Relaxed point defects in Ba2ZrPbO6 (R-3)

Each is one defect in a periodic cell, named by the atoms that it adds and removes. Nearby atoms may have rearranged, and its site needn't be the most stable one. Unless it was free, the lattice is the bulk crystal's, which may come from another functional.

One O vacancy (Ba14O41Pb7Zr7), relaxed in r2SCAN:
69
Lattice="6.0006 -6.9289 -4.8839 3.0003 8.6611 -4.8839 9.0009 1.7322 4.8839" pbc="T T T"
O 7.684 -0.763 -6.23
O 12.111 1.803 -6.152
O 6.012 1.816 -6.133
O 10.776 4.463 -6.108
Ba 8.974 1.638 -6.017
O 10.606 -0.823 -5.928
O 7.536 4.325 -5.802
Zr 9.009 -1.75 -4.888
Zr 5.981 3.447 -4.862
Zr 12.005 3.449 -4.892
O 7.414 -2.456 -3.897
O 10.398 2.617 -3.852
O 4.351 2.586 -3.826
O 16.439 2.823 -3.767
O 7.398 7.794 -3.836
O 8.99 -0.046 -3.661
Ba 11.997 0.006 -3.655
Ba 9.005 5.165 -3.734
Ba 14.89 5.196 -3.669
Ba 9.154 -5.238 -3.646
O 10.365 -2.714 -3.63
O 4.22 -2.648 -3.603
Ba 5.987 -0.091 -3.636
O 15.005 -0.043 -3.643
O 13.381 2.488 -3.595
Ba 3.016 5.135 -3.644
O 5.845 5.12 -3.578
O 12.044 5.057 -3.561
O 7.301 2.498 -3.545
O 4.311 7.913 -3.517
Pb 6.007 -3.75 -2.616
Pb 11.993 6.894 -2.466
Pb 12.031 -3.465 -2.428
Pb 2.975 1.719 -2.417
Pb 8.989 1.732 -2.448
Pb 15.012 1.758 -2.441
Pb 5.986 6.934 -2.447
Ba 3.131 -1.84 -1.274
Ba 8.95 -1.776 -1.288
O 6.01 -1.727 -1.298
O 11.969 -1.617 -1.317
Ba 15.014 -1.648 -1.309
O 10.626 1.011 -1.278
O 9.021 3.54 -1.257
O 3.084 3.579 -1.32
O 7.661 6.142 -1.295
O 13.631 6.183 -1.261
O 12.024 8.783 -1.299
O 4.631 0.933 -1.24
Ba 12.003 3.443 -1.214
Ba 5.99 3.456 -1.217
Ba 8.956 8.625 -1.235
O 13.705 -4.07 -1.134
O 7.594 0.793 -1.061
O 10.665 -4.388 -1.039
O 13.581 0.858 -1.037
O 10.616 6.06 -1.036
O 1.549 1.042 -0.889
Zr 6.015 -0.088 -0.047
Zr 11.97 -0.01 -0.005
Zr 9.001 5.202 -0.025
O 10.313 -0.844 1.006
Ba 8.993 1.731 1.134
O 7.414 4.376 1.068
O 7.322 -1.014 1.291
O 6.036 1.621 1.303
O 11.858 1.633 1.332
O 10.328 4.258 1.295
Zr 9.016 1.645 4.793
